Relaxed surfaces of KFeO2 (Pbca)

Miller indices refer to the conventional cell with roughly a = 5.6 Å, b = 11.2 Å, c = 15.9 Å. A slab's termination, or an adsorbate's site, needn't be the most stable one. Unless it was free, the lattice is the bulk crystal's, which may come from another functional.

A (011) slab (32 Fe, 32 K and 64 O atoms), relaxed in r2SCAN:
128
Lattice="5.5598 0 0 0 19.4396 0 0 0 34.7643" pbc="T T F"
K 1.304 11.851 8.09
O 4.688 13.224 8.383
O 1.131 9.241 8.498
K 1.454 6.369 8.638
K 0.971 15.251 8.834
K 4.022 10.177 9.151
O 2.707 17.274 9.807
O 4.686 5.893 9.858
Fe 4.121 13.512 10.041
Fe 1.502 18.59 9.978
O 1.807 0.902 10.066
O 2.338 3.958 10.227
Fe 4.113 4.228 10.192
O 2.255 13.363 10.173
Fe 1.196 8.992 10.268
O 2.263 7.545 10.812
O 4.626 15.163 10.837
O 0.014 18.027 10.805
Fe 1.417 2.487 10.911
O 5.203 3.056 11.02
Fe 4.1 16.908 10.996
Fe 4.028 7.154 11.118
O 5.093 8.647 11.075
O 1.934 10.487 11.071
O 5.068 12.307 11.106
Fe 1.352 12.211 11.333
K 4.125 0.715 11.753
K 1.156 5.511 12.232
K 1.553 15.353 12.179
O 1.959 2.159 12.643
K 4.012 10.508 12.612
O 3.454 17.306 12.701
O 4.1 6.326 12.797
O 1.833 12.732 13.052
K 1.244 8.736 13.35
K 1.224 18.608 13.4
K 4.422 13.715 13.45
K 3.912 3.751 13.578
O 5.185 1.246 14.299
Fe 1.175 2.269 14.322
O 0.225 16.329 14.409
Fe 4.006 16.882 14.44
Fe 4.137 6.989 14.54
O 0.8 4.04 14.682
O 3.56 8.745 14.713
Fe 1.491 12.116 14.752
O 0.276 10.713 14.852
O 3.03 15.461 15.104
O 0.324 6.966 15.184
Fe 4.004 0.702 15.63
O 2.41 1.646 15.552
O 3.111 5.851 15.606
O 3.037 11.547 15.609
Fe 1.256 15.365 15.636
O 3.69 18.324 15.571
Fe 1.294 5.492 15.732
Fe 4.279 10.174 15.691
O 0.799 13.568 15.682
K 1.617 8.788 16.796
K 4.054 13.661 16.848
K 4.156 3.77 16.862
K 1.174 18.698 16.889
O 4.741 1.133 17.285
O 0.99 16.063 17.34
O 4.568 9.597 17.429
O 0.817 5.086 17.485
K 1.402 2.451 17.908
K 4.384 6.962 17.881
K 1.504 11.999 17.921
K 3.941 16.873 17.973
Fe 4.263 0.728 19.039
Fe 1.554 5.518 19.14
Fe 4.302 10.295 19.133
O 4.759 12.093 19.087
Fe 1.279 15.486 19.079
O 2.446 0.369 19.165
O 3.148 4.575 19.219
O 1.867 7.336 19.198
O 2.521 14.113 19.161
O 5.233 18.694 19.587
O 2.528 10.199 19.665
O 5.283 14.947 19.918
Fe 4.068 13.544 20.017
O 4.758 2.18 20.087
O 1.998 16.915 20.057
Fe 1.421 18.67 20.231
Fe 1.551 8.778 20.328
Fe 4.383 3.952 20.449
O 5.333 9.331 20.361
O 0.373 4.975 20.471
K 1.646 2.47 21.192
K 1.136 11.944 21.318
K 4.336 7.053 21.372
K 4.313 16.923 21.42
O 3.726 12.927 21.718
O 1.459 19.334 21.974
O 3.599 4.059 22.128
O 2.104 8.354 22.067
K 1.547 15.151 22.157
K 4.402 0.709 22.538
K 4.005 10.305 22.591
K 1.434 5.505 23.018
Fe 4.207 13.448 23.436
O 0.491 13.352 23.663
O 3.624 15.171 23.699
O 0.465 17.013 23.695
Fe 1.53 18.505 23.652
O 0.356 3.162 23.75
Fe 1.459 8.751 23.773
Fe 4.142 3.732 23.86
O 0.933 10.498 23.931
O 5.545 7.634 23.965
O 3.295 18.113 23.958
O 3.221 2.261 24.544
Fe 4.362 16.667 24.502
Fe 1.447 1.991 24.579
O 3.304 12.294 24.596
O 3.753 5.316 24.705
Fe 1.438 12.148 24.727
Fe 4.056 7.069 24.791
O 0.873 0.326 24.912
O 2.852 8.387 24.961
K 1.536 15.484 25.619
K 4.589 10.406 25.934
K 4.105 19.289 26.133
O 4.429 16.419 26.273
O 0.873 12.438 26.384
K 4.255 13.81 26.678

A (011) slab (32 Fe, 32 K and 64 O atoms), relaxed in r2SCAN:
128
Lattice="5.5598 0 0 0 19.4396 0 0 0 34.7643" pbc="T T F"
K 1.314 11.871 8.085
O 4.653 13.186 8.397
O 1.144 9.262 8.51
K 1.474 6.288 8.678
K 0.948 15.283 8.848
K 4.027 10.185 9.145
O 2.698 17.246 9.808
O 4.681 5.892 9.862
Fe 4.108 13.503 10.049
Fe 1.505 18.577 9.991
O 1.794 0.893 10.073
O 2.327 3.959 10.21
Fe 4.107 4.219 10.188
O 2.243 13.368 10.162
Fe 1.202 8.99 10.265
O 2.263 7.55 10.813
O 4.615 15.141 10.842
O 0.011 17.998 10.806
Fe 1.414 2.486 10.905
O 5.201 3.056 11.029
Fe 4.09 16.897 10.998
Fe 4.034 7.152 11.115
O 5.099 8.652 11.055
O 1.933 10.488 11.054
O 5.059 12.298 11.099
Fe 1.346 12.212 11.325
K 4.125 0.715 11.729
K 1.153 5.488 12.231
K 1.539 15.365 12.181
O 1.964 2.171 12.643
K 4.006 10.499 12.609
O 3.45 17.29 12.707
O 4.11 6.349 12.803
O 1.83 12.728 13.039
K 1.24 8.717 13.355
K 1.222 18.615 13.384
K 4.415 13.715 13.462
K 3.92 3.752 13.562
O 5.19 1.247 14.296
Fe 1.178 2.273 14.319
O 0.227 16.333 14.415
Fe 4.006 16.881 14.445
Fe 4.135 6.997 14.55
O 0.798 4.045 14.683
O 3.557 8.754 14.714
Fe 1.493 12.116 14.744
O 0.283 10.71 14.844
O 3.034 15.46 15.116
O 0.319 6.972 15.2
Fe 4.005 0.706 15.625
O 2.412 1.651 15.55
O 3.106 5.861 15.611
O 3.048 11.561 15.596
Fe 1.256 15.363 15.637
O 3.69 18.327 15.57
Fe 1.29 5.494 15.737
Fe 4.283 10.181 15.687
O 0.795 13.566 15.671
K 1.623 8.782 16.802
K 4.153 3.772 16.856
K 4.058 13.665 16.858
K 1.17 18.697 16.876
O 4.743 1.136 17.28
O 0.986 16.052 17.345
O 4.572 9.607 17.425
O 0.815 5.084 17.49
K 1.405 2.448 17.914
K 4.389 6.962 17.894
K 1.5 11.994 17.911
K 3.936 16.878 17.968
Fe 4.268 0.726 19.032
Fe 1.553 5.514 19.145
Fe 4.303 10.296 19.132
O 4.763 12.094 19.098
Fe 1.275 15.478 19.083
O 2.453 0.359 19.159
O 3.147 4.569 19.219
O 1.869 7.333 19.2
O 2.511 14.098 19.174
O 5.239 18.687 19.57
O 2.525 10.2 19.653
O 5.276 14.949 19.926
Fe 4.065 13.544 20.025
O 4.761 2.175 20.087
O 2.001 16.905 20.056
Fe 1.423 18.662 20.22
Fe 1.553 8.778 20.325
O 5.332 9.326 20.355
Fe 4.381 3.946 20.451
O 0.369 4.973 20.474
K 1.638 2.468 21.208
K 1.143 11.945 21.307
K 4.336 7.045 21.386
K 4.319 16.942 21.414
O 3.728 12.931 21.73
O 1.449 19.31 21.967
O 3.594 4.048 22.127
O 2.109 8.37 22.063
K 1.552 15.161 22.161
K 4.406 0.732 22.539
K 4.019 10.295 22.589
K 1.433 5.505 23.04
Fe 4.212 13.447 23.445
O 0.358 3.163 23.741
O 0.499 13.361 23.671
O 3.625 15.171 23.716
O 0.46 17.008 23.715
Fe 1.525 18.507 23.655
Fe 1.468 8.763 23.772
Fe 4.145 3.734 23.865
O 0.943 10.519 23.928
O 5.548 7.661 23.963
O 3.295 18.109 23.956
Fe 4.356 16.67 24.505
Fe 1.452 2.001 24.582
O 3.232 2.261 24.56
O 3.315 12.291 24.608
O 3.765 5.327 24.696
Fe 1.45 12.157 24.721
Fe 4.053 7.083 24.778
O 0.878 0.328 24.908
O 2.86 8.414 24.962
K 1.531 15.475 25.625
K 4.61 10.377 25.922
K 4.084 19.372 26.092
O 4.414 16.398 26.26
O 0.905 12.473 26.373
K 4.244 13.789 26.684

A (011) slab (32 Fe, 32 K and 64 O atoms), relaxed in r2SCAN with the first 68 atoms held:
128
Lattice="5.5598 0 0 0 19.4396 0 0 0 33.685" pbc="T T F"
O 0.831 5.021 12.184
O 4.558 9.705 12.194
O 4.729 1.197 12.361
O 1.002 15.952 12.35
K 4.449 6.998 12.734
K 1.435 11.937 12.69
K 1.435 2.413 12.968
K 3.891 16.924 13.028
Fe 1.572 5.466 13.834
O 1.778 7.305 13.879
Fe 4.239 10.305 13.923
O 2.459 0.168 14.032
O 3.201 4.589 13.965
O 4.729 12.095 14.04
Fe 4.239 0.698 14.084
Fe 1.208 15.369 14.095
O 2.358 13.917 14.24
O 2.459 10.173 14.439
O 5.239 18.691 14.675
O 5.138 14.947 14.875
Fe 1.459 8.726 15.031
Fe 3.988 13.496 15.02
O 0.422 4.836 15.149
O 5.239 9.257 15.082
O 1.949 16.769 15.074
O 4.558 2.12 15.236
Fe 1.459 18.559 15.192
Fe 4.352 3.959 15.281
K 4.215 7.012 16.146
K 1.111 11.94 16.086
K 1.669 2.427 16.381
K 4.215 16.927 16.425
O 1.949 8.228 16.754
O 3.782 12.912 16.765
O 3.611 4.404 16.931
O 1.778 19.159 16.92
K 3.891 10.205 17.304
K 1.345 15.144 17.26
K 1.345 5.62 17.539
K 4.449 0.692 17.599
Fe 1.208 8.673 18.404
O 1.002 10.512 18.449
O 5.138 7.796 18.536
Fe 4.101 13.512 18.493
O 0.321 3.375 18.603
O 3.611 15.302 18.611
Fe 4.101 3.905 18.654
Fe 1.572 18.576 18.665
O 0.422 17.125 18.81
O 0.321 13.38 19.01
O 3.101 2.459 19.246
O 3.201 18.154 19.445
O 0.831 0.537 19.645
Fe 1.321 11.934 19.601
Fe 4.352 16.703 19.59
O 2.358 8.043 19.72
O 3.101 12.464 19.653
Fe 1.321 2.327 19.762
O 3.782 5.327 19.806
Fe 3.988 7.166 19.851
K 4.125 10.219 20.717
K 1.669 15.147 20.657
K 4.125 0.695 20.995
K 1.111 5.634 20.951
O 0.831 11.435 21.324
O 4.558 16.12 21.335
O 1.002 2.927 21.491
O 4.729 7.611 21.501
K 1.104 18.349 7.977
O 1.937 12.777 8.077
O 3.819 17.705 8.079
K 1.26 8.922 8.236
K 3.835 3.937 8.397
K 4.418 13.833 8.468
O 0.739 4.011 9.349
O 3.621 8.961 9.409
O 0.19 0.794 9.581
Fe 1.239 2.269 9.587
Fe 1.626 12.212 9.611
O 0.223 16.463 9.561
Fe 4.052 17.055 9.601
Fe 4.144 7.228 9.654
O 0.378 7.039 9.942
O 0.541 10.772 9.931
O 2.971 2.018 10.101
O 3.094 5.831 10.192
O 3.133 15.6 10.242
Fe 1.268 5.462 10.395
Fe 4.361 10.319 10.44
O 3.227 11.806 10.381
O 0.828 13.6 10.471
Fe 4.215 0.752 10.606
Fe 1.319 15.407 10.603
O 3.646 18.39 10.724
K 1.662 8.787 11.596
K 4.156 3.823 11.653
K 1.139 18.623 11.722
K 4.168 13.776 11.897
K 1.393 18.295 21.788
K 1.405 8.809 22.033
K 4.421 13.449 21.964
K 3.898 3.845 22.089
O 1.913 13.682 22.961
Fe 1.345 11.88 23.079
Fe 4.242 16.664 23.082
Fe 1.199 2.313 23.245
O 4.733 18.471 23.215
O 2.334 0.827 23.303
Fe 4.293 7.17 23.29
O 2.428 16.472 23.443
O 2.467 6.802 23.496
O 2.59 10.615 23.583
O 5.183 5.593 23.742
O 5.02 1.859 23.756
Fe 1.417 5.405 24.032
Fe 3.936 0.42 24.074
Fe 4.323 10.363 24.099
O 5.372 11.839 24.106
Fe 1.508 15.017 24.084
O 5.337 15.608 24.124
O 1.94 3.671 24.276
O 4.823 8.621 24.336
K 1.142 18.24 25.217
K 1.726 8.696 25.288
K 4.301 3.711 25.449
O 1.743 14.368 25.606
O 3.624 19.294 25.608
K 4.459 13.723 25.71

A (102) slab (48 Fe, 48 K and 96 O atoms), relaxed in r2SCAN:
192
Lattice="11.1665 0 0 0 19.4128 0 0 0 29.1168" pbc="T T F"
O 0.355 0.432 7.95
K 0.274 3.072 7.995
O 5.229 10.139 7.95
K 5.309 12.778 7.995
K 3.191 8.278 8.146
K 2.393 17.984 8.146
O 7.987 4.972 8.18
O 8.763 14.678 8.18
K 5.738 3.481 8.357
K 11.012 13.188 8.357
K 8.183 7.735 8.492
K 8.566 17.442 8.492
O 2.635 3.215 9.149
O 2.949 12.921 9.149
O 10.417 5.042 9.442
O 6.333 14.748 9.442
Fe 11.024 0.045 9.51
O 5.482 7.945 9.515
Fe 5.726 9.751 9.51
O 0.101 17.651 9.515
Fe 2.988 4.935 9.627
Fe 2.595 14.641 9.627
Fe 5.491 0.009 9.66
O 3.687 0.277 9.703
Fe 8.652 4.798 9.712
Fe 0.092 9.715 9.66
O 1.896 9.983 9.703
Fe 8.098 14.504 9.712
O 10.49 8.075 9.846
O 6.26 17.781 9.846
O 6.546 1.484 9.854
O 10.204 11.191 9.854
O 1.944 6.388 9.98
O 3.64 16.094 9.98
O 9.372 0.218 10.244
O 7.378 9.925 10.244
Fe 2.703 1.738 10.269
O 4.704 5.116 10.265
Fe 0.108 6.469 10.312
Fe 2.88 11.445 10.269
O 0.88 14.822 10.265
Fe 5.475 16.175 10.312
O 0.927 1.066 10.53
O 4.657 10.773 10.53
O 7.612 5.946 10.674
Fe 5.82 6.527 10.667
O 9.138 15.653 10.674
Fe 10.93 16.233 10.667
Fe 8.146 1.519 10.782
O 8.665 3.301 10.754
Fe 8.604 11.225 10.782
O 8.085 13.007 10.754
K 3.095 8.335 11.538
K 2.488 18.042 11.538
K 0.092 3.406 11.575
K 5.492 13.113 11.575
K 5.735 3.244 11.861
K 11.015 12.95 11.861
O 3.234 2.245 11.989
K 8.674 8.056 11.976
O 2.349 11.951 11.989
K 8.076 17.762 11.976
O 10.887 6.163 12.13
O 5.863 15.87 12.13
O 5.45 7.194 12.36
O 0.134 16.9 12.36
O 7.743 1.151 12.567
O 9.007 10.857 12.567
K 2.992 5.101 12.713
K 2.591 14.807 12.713
K 10.941 0.134 12.844
K 5.809 9.84 12.844
K 5.298 0.076 12.878
K 0.286 9.783 12.878
K 8.564 4.787 13.092
K 8.186 14.493 13.092
Fe 2.924 1.903 13.781
Fe 2.659 11.61 13.781
O 10.119 2.55 13.873
Fe 0.082 6.661 13.874
O 1.843 7.251 13.941
O 6.631 12.257 13.873
Fe 5.501 16.367 13.874
O 3.74 16.958 13.941
O 2.233 0.188 13.965
O 3.35 9.894 13.965
O 5.306 4.761 14.1
Fe 5.693 6.575 14.089
O 0.277 14.468 14.1
Fe 11.057 16.281 14.089
Fe 8.516 1.643 14.18
Fe 8.234 11.349 14.18
O 10.143 8.059 14.428
O 6.606 17.766 14.428
O 1.866 3.241 14.487
O 3.717 12.947 14.487
O 7.45 6.771 14.633
O 9.3 16.477 14.633
O 4.56 1.953 14.692
O 1.024 11.659 14.692
Fe 2.933 8.369 14.94
Fe 2.65 18.075 14.94
Fe 0.11 3.437 15.031
O 10.889 5.25 15.02
Fe 5.474 13.143 15.031
O 5.861 14.957 15.02
O 8.934 0.117 15.154
O 7.426 2.76 15.179
Fe 5.665 3.351 15.247
O 4.536 7.461 15.248
O 7.816 9.823 15.154
O 9.324 12.466 15.179
Fe 11.085 13.057 15.247
O 1.047 17.168 15.248
Fe 8.508 8.108 15.339
Fe 8.242 17.815 15.339
K 2.98 5.225 16.028
K 2.603 14.931 16.028
K 5.867 0.228 16.242
K 10.883 9.934 16.242
K 0.225 0.171 16.277
K 5.358 9.877 16.277
K 8.576 4.911 16.407
K 8.174 14.617 16.407
O 2.161 8.861 16.554
O 3.422 18.568 16.554
O 11.033 2.817 16.76
O 5.717 12.524 16.76
O 5.303 3.849 16.99
O 0.28 13.555 16.99
K 3.089 1.956 17.144
O 8.818 7.768 17.131
K 2.494 11.662 17.144
O 7.931 17.474 17.131
K 0.152 6.767 17.259
K 5.431 16.473 17.259
K 5.675 6.605 17.545
K 11.075 16.311 17.545
K 8.678 1.675 17.582
K 8.072 11.382 17.582
Fe 2.563 8.493 18.339
Fe 3.021 18.199 18.339
O 2.028 4.065 18.446
O 3.082 6.711 18.366
O 3.555 13.772 18.446
O 2.501 16.417 18.366
Fe 0.236 3.485 18.453
Fe 5.347 13.191 18.453
O 6.509 8.945 18.59
O 10.24 18.651 18.59
Fe 5.691 3.542 18.808
Fe 11.059 13.248 18.808
O 1.795 0.087 18.878
O 10.286 4.896 18.855
Fe 8.286 8.273 18.851
O 3.788 9.793 18.878
O 6.463 14.602 18.855
Fe 8.464 17.98 18.851
O 7.526 3.623 19.14
O 9.223 13.329 19.14
O 4.906 1.936 19.272
O 0.962 8.526 19.265
O 0.677 11.642 19.272
O 4.621 18.232 19.265
O 7.48 0.028 19.419
Fe 3.068 5.214 19.408
O 9.27 9.734 19.419
Fe 2.515 14.92 19.408
Fe 5.675 0.295 19.46
Fe 8.57 5.076 19.492
Fe 11.074 10.002 19.46
Fe 8.179 14.782 19.492
Fe 0.143 0.26 19.61
O 11.064 2.066 19.604
Fe 5.441 9.967 19.61
O 5.686 11.773 19.604
O 4.833 4.968 19.679
O 0.751 14.675 19.679
O 8.216 6.796 19.97
O 8.534 16.503 19.97
K 2.6 2.276 20.628
K 2.983 11.983 20.628
K 0.154 6.53 20.763
K 5.429 16.237 20.763
O 2.403 5.04 20.941
O 3.181 14.747 20.941
K 8.774 1.735 20.975
K 7.976 11.441 20.975
K 5.855 6.94 21.125
K 10.895 16.646 21.125
O 5.938 9.579 21.171
O 10.812 19.286 21.171

A (001) slab (16 Fe, 16 K and 32 O atoms), relaxed in r2SCAN:
64
Lattice="5.5598 0 0 0 11.1665 0 0 0 30.3529" pbc="T T F"
O 3.218 5.477 7.888
O 5.122 11.061 7.888
K 4.067 2.639 8.037
K 4.273 8.222 8.037
Fe 1.537 5.461 8.348
Fe 1.242 11.045 8.348
O 0.705 3.947 8.907
O 2.075 9.53 8.907
O 1.973 1.258 9.296
O 0.807 6.842 9.296
Fe 1.215 2.709 10.174
K 4.323 5.437 10.244
Fe 1.564 8.292 10.174
K 4.017 11.02 10.244
O 5.268 2.126 11.092
O 3.072 7.71 11.092
O 2.463 3.374 11.375
O 0.317 8.957 11.375
K 1.265 0.146 12.174
Fe 4.042 2.925 12.238
K 1.515 5.729 12.174
Fe 4.298 8.508 12.238
O 4.807 4.513 12.845
O 3.533 10.096 12.845
O 3.712 1.836 13.702
O 4.628 7.419 13.702
K 1.157 2.949 14.125
K 1.622 8.532 14.125
Fe 4.039 0.08 14.217
Fe 4.301 5.664 14.217
O 2.515 5.327 14.609
O 0.265 10.91 14.609
O 5.295 5.328 15.749
O 3.045 10.911 15.749
Fe 1.259 0.08 16.141
Fe 1.521 5.663 16.141
K 3.937 2.949 16.232
K 4.402 8.533 16.232
O 0.931 1.835 16.656
O 1.849 7.418 16.656
O 2.027 4.513 17.512
O 0.753 10.096 17.512
Fe 1.262 2.924 18.12
Fe 1.518 8.508 18.12
K 4.045 0.146 18.183
K 4.295 5.729 18.183
O 5.243 3.374 18.983
O 3.097 8.957 18.983
O 2.488 2.126 19.266
O 0.292 7.71 19.266
K 1.542 5.437 20.113
K 1.237 11.021 20.113
Fe 3.995 2.709 20.183
Fe 4.344 8.292 20.183
O 4.753 1.258 21.062
O 3.587 6.842 21.062
O 3.484 3.947 21.45
O 4.855 9.53 21.45
Fe 4.317 5.462 22.009
Fe 4.023 11.045 22.009
K 1.287 2.64 22.321
K 1.493 8.223 22.321
O 0.438 5.477 22.47
O 2.342 11.06 22.47

A (010) slab (16 Fe, 16 K and 32 O atoms, net moment 1.1 μB), relaxed in r2SCAN with the first 24 atoms held:
64
Lattice="5.5598 0 0 0 15.9125 0 0 0 27.0666" pbc="T T F"
O 5.138 0.239 11.297
O 2.358 7.717 11.297
O 1.002 10.468 11.675
O 3.782 13.401 11.675
O 1.949 1.616 12.507
O 4.729 6.34 12.507
O 5.239 3.418 13.285
O 2.459 4.538 13.285
K 4.125 8.926 13.363
Fe 1.321 10.97 13.435
Fe 4.101 12.899 13.435
K 1.345 14.943 13.363
Fe 1.459 3.014 13.632
Fe 4.239 4.943 13.632
K 4.215 0.97 13.703
K 1.435 6.987 13.703
O 3.101 11.375 13.782
O 0.321 12.494 13.782
O 0.831 9.572 14.559
O 3.611 14.297 14.559
O 1.778 2.512 15.391
O 4.558 5.444 15.391
O 3.201 8.195 15.77
O 0.422 15.673 15.77
K 4.108 8.728 7.981
K 1.325 15.213 7.981
O 2.119 12.675 8.112
Fe 1.164 11.118 8.221
O 4.896 11.222 8.179
Fe 3.937 12.774 8.204
O 1.825 9.564 8.927
O 4.634 14.296 8.925
O 1.013 2.459 9.946
O 3.742 5.501 10.071
O 5.016 8.283 10.398
O 2.26 15.583 10.36
Fe 1.175 8.97 10.563
Fe 3.963 14.91 10.56
K 3.91 2.826 10.692
K 1.054 13.101 10.742
K 1.121 5.023 10.756
K 3.831 10.795 10.766
Fe 1.188 1.061 10.937
Fe 3.963 6.906 10.978
Fe 1.592 9.017 16.129
Fe 4.377 14.862 16.089
K 4.508 2.839 16.301
K 1.726 5.144 16.324
K 1.658 12.98 16.311
K 4.43 10.782 16.374
Fe 1.605 1.014 16.503
Fe 4.376 6.954 16.506
O 3.323 0.327 16.669
O 0.52 7.626 16.706
O 4.598 13.457 16.996
O 1.767 10.415 17.12
O 0.955 1.608 18.139
O 3.706 6.34 18.142
Fe 1.616 3.162 18.846
O 3.444 3.265 18.888
Fe 4.403 4.817 18.863
O 0.661 4.718 18.954
K 4.231 0.772 19.085
K 1.455 7.257 19.085

A (010) slab (16 Fe, 16 K and 32 O atoms), relaxed in r2SCAN with the first 24 atoms held:
64
Lattice="5.5598 0 0 0 15.9125 0 0 0 27.0666" pbc="T T F"
O 5.138 0.239 11.297
O 2.358 7.717 11.297
O 1.002 10.468 11.675
O 3.782 13.401 11.675
O 1.949 1.616 12.507
O 4.729 6.34 12.507
O 5.239 3.418 13.285
O 2.459 4.538 13.285
K 4.125 8.926 13.363
Fe 1.321 10.97 13.435
Fe 4.101 12.899 13.435
K 1.345 14.943 13.363
Fe 1.459 3.014 13.632
Fe 4.239 4.943 13.632
K 4.215 0.97 13.703
K 1.435 6.987 13.703
O 3.101 11.375 13.782
O 0.321 12.494 13.782
O 0.831 9.572 14.559
O 3.611 14.297 14.559
O 1.778 2.512 15.391
O 4.558 5.444 15.391
O 3.201 8.195 15.77
O 0.422 15.673 15.77
K 4.103 8.68 7.987
K 1.325 15.187 7.987
O 4.895 11.206 8.136
O 2.116 12.661 8.143
Fe 1.157 11.107 8.211
Fe 3.938 12.762 8.211
O 1.844 9.575 8.928
O 4.625 14.293 8.927
O 1.002 2.456 9.995
O 3.781 5.501 9.994
O 5.03 8.288 10.376
O 2.251 15.582 10.374
Fe 1.18 8.964 10.564
Fe 3.961 14.905 10.563
K 3.911 2.88 10.72
K 1.132 5.076 10.719
K 3.834 10.779 10.761
K 1.055 13.091 10.762
Fe 1.188 1.056 10.955
Fe 3.968 6.9 10.955
Fe 1.592 9.012 16.112
Fe 4.372 14.856 16.111
K 4.505 2.823 16.306
K 1.725 5.135 16.305
K 4.428 10.836 16.347
K 1.648 13.032 16.347
Fe 1.6 1.008 16.503
Fe 4.379 6.949 16.503
O 3.309 0.332 16.691
O 0.529 7.625 16.693
O 1.778 10.412 17.072
O 4.558 13.457 17.072
O 0.936 1.619 18.139
O 3.715 6.337 18.139
Fe 1.623 3.15 18.855
O 3.445 3.25 18.931
O 0.664 4.705 18.924
Fe 4.401 4.805 18.855
K 4.237 0.723 19.08
K 1.455 7.23 19.08
